Relaxed structures: La4AgS7

Biaxial strain was applied to La4AgS7 in the (010) plane. Positive strain is tensile. Indices refer to the conventional cell of the ordered crystal (C2/m). The atoms and the rest of the lattice relaxed, so that the only stress is the imposed one.

La4AgS7 (C2/m), -1.2% biaxial strain in the (010) plane, relaxed in r2SCAN (VASP):
{"group": "C2/m", "cell": {"a": 15.184, "b": 4.94, "c": 10.577, "beta": 131.16}, "sites": [["Ag", "2a", 0, 0, 0], ["La", "4i", 0.0868, 0.5, 0.7816], ["La", "4i", 0.2315, 0.5, 0.3367], ["S", "2b", 0, 0.5, 0], ["S", "4i", 0.0764, 0, 0.2837], ["S", "4i", 0.1402, 0.5, 0.5605], ["S", "4i", 0.2093, 0, 0.8586]]}

La4AgS7 (C2/m), -1.2% biaxial strain in the (010) plane, relaxed in PBEsol (VASP):
{"group": "C2/m", "cell": {"a": 14.821, "b": 4.888, "c": 10.295, "beta": 130.14}, "sites": [["Ag", "2a", 0, 0, 0], ["La", "4i", 0.0868, 0.5, 0.7828], ["La", "4i", 0.2292, 0.5, 0.3365], ["S", "2b", 0, 0.5, 0], ["S", "4i", 0.0756, 0, 0.2852], ["S", "4i", 0.141, 0.5, 0.5588], ["S", "4i", 0.209, 0, 0.8605]]}

La4AgS7 (C2/m), +1.2% biaxial strain in the (010) plane, relaxed in r2SCAN (VASP):
{"group": "C2/m", "cell": {"a": 15.552, "b": 4.845, "c": 10.834, "beta": 131.16}, "sites": [["Ag", "2a", 0, 0, 0], ["La", "4i", 0.0859, 0.5, 0.779], ["La", "4i", 0.2295, 0.5, 0.3316], ["S", "2b", 0, 0.5, 0], ["S", "4i", 0.0786, 0, 0.2829], ["S", "4i", 0.1372, 0.5, 0.5596], ["S", "4i", 0.2129, 0, 0.8612]]}

La4AgS7 (C2/m), +1.2% biaxial strain in the (010) plane, relaxed in PBEsol (VASP):
{"group": "C2/m", "cell": {"a": 15.181, "b": 4.795, "c": 10.545, "beta": 130.14}, "sites": [["Ag", "2a", 0, 0, 0], ["La", "4i", 0.0865, 0.5, 0.7805], ["La", "4i", 0.2264, 0.5, 0.3316], ["S", "2b", 0, 0.5, 0], ["S", "4i", 0.0765, 0, 0.2834], ["S", "4i", 0.1386, 0.5, 0.5569], ["S", "4i", 0.2133, 0, 0.8628]]}

La4AgS7 (C2/m), +2.4% biaxial strain in the (010) plane, relaxed in r2SCAN (VASP):
{"group": "C2/m", "cell": {"a": 15.737, "b": 4.8, "c": 10.963, "beta": 131.16}, "sites": [["Ag", "2a", 0, 0, 0], ["La", "4i", 0.0854, 0.5, 0.7772], ["La", "4i", 0.2287, 0.5, 0.3287], ["S", "2b", 0, 0.5, 0], ["S", "4i", 0.0798, 0, 0.2827], ["S", "4i", 0.1359, 0.5, 0.5596], ["S", "4i", 0.2143, 0, 0.8624]]}

La4AgS7 (C2/m), +2.4% biaxial strain in the (010) plane, relaxed in PBEsol (VASP):
{"group": "C2/m", "cell": {"a": 15.361, "b": 4.752, "c": 10.67, "beta": 130.14}, "sites": [["Ag", "2a", 0, 0, 0], ["La", "4i", 0.0863, 0.5, 0.7791], ["La", "4i", 0.2252, 0.5, 0.329], ["S", "2b", 0, 0.5, 0], ["S", "4i", 0.0769, 0, 0.2825], ["S", "4i", 0.1376, 0.5, 0.5565], ["S", "4i", 0.2152, 0, 0.8639]]}

La4AgS7 (C2/m), +2.4% biaxial strain in the (010) plane, other dimensions held, relaxed in r2SCAN (VASP):
{"group": "C2/m", "cell": {"a": 15.737, "b": 4.891, "c": 10.963, "beta": 131.16}, "sites": [["Ag", "2a", 0, 0, 0], ["La", "4i", 0.0862, 0.5, 0.7774], ["La", "4i", 0.2297, 0.5, 0.3297], ["S", "2b", 0, 0.5, 0], ["S", "4i", 0.0804, 0, 0.2825], ["S", "4i", 0.1367, 0.5, 0.5598], ["S", "4i", 0.2122, 0, 0.8608]]}

La4AgS7 (C2/m), +2.4% biaxial strain in the (010) plane, other dimensions held, relaxed in PBEsol (VASP):
{"group": "C2/m", "cell": {"a": 15.361, "b": 4.84, "c": 10.67, "beta": 130.14}, "sites": [["Ag", "2a", 0, 0, 0], ["La", "4i", 0.0869, 0.5, 0.7795], ["La", "4i", 0.2263, 0.5, 0.3302], ["S", "2b", 0, 0.5, 0], ["S", "4i", 0.0775, 0, 0.2821], ["S", "4i", 0.1384, 0.5, 0.5565], ["S", "4i", 0.213, 0, 0.8623]]}
